Relaxed crystal structures

RuPt2 (P63/mmc), relaxed in r2SCAN+rVV10:
{"group": "P6_3/mmc", "cell": {"a": 2.747, "c": 13.372}, "sites": [["Ru", "2b", 0, 0, 0.25], ["Pt", "4f", "1/3", "2/3", 0.0877]]}

RhPt2 (P-3m1), relaxed in r2SCAN+rVV10:
{"group": "P-3m1", "cell": {"a": 2.754, "c": 6.726}, "sites": [["Rh", "1a", 0, 0, 0], ["Pt", "2d", "1/3", "2/3", 0.3273]]}

RePt3 (R-3m), relaxed in r2SCAN+rVV10:
{"group": "R-3m", "cell": {"a": 2.758, "c": 27.16}, "sites": [["Re", "3a", 0, 0, 0], ["Pt", "3b", 0, 0, 0.5], ["Pt", "6c", 0, 0, 0.253]]}

Pt2Cu (P-3m1), relaxed in r2SCAN+rVV10:
{"group": "P-3m1", "cell": {"a": 2.717, "c": 6.583}, "sites": [["Cu", "1a", 0, 0, 0], ["Pt", "2d", "1/3", "2/3", 0.3178]]}

RhPt2 (Immm), relaxed in r2SCAN+rVV10:
{"group": "Immm", "cell": {"a": 2.746, "b": 3.902, "c": 8.254}, "sites": [["Rh", "2a", 0, 0, 0], ["Pt", "4i", 0, 0, 0.3351]]}

RhPt2 (Cmcm), relaxed in r2SCAN+rVV10:
{"group": "Cmcm", "cell": {"a": 3.888, "b": 11.706, "c": 3.875}, "sites": [["Rh", "4c", 0, 0.0821, 0.25], ["Pt", "4c", 0, 0.4193, 0.25], ["Pt", "4c", 0, 0.7485, 0.25]]}

RhPt2 (I4/mmm), relaxed in r2SCAN+rVV10:
{"group": "I4/mmm", "cell": {"a": 2.742, "c": 11.773}, "sites": [["Rh", "2a", 0, 0, 0], ["Pt", "4e", 0, 0, 0.3369]]}
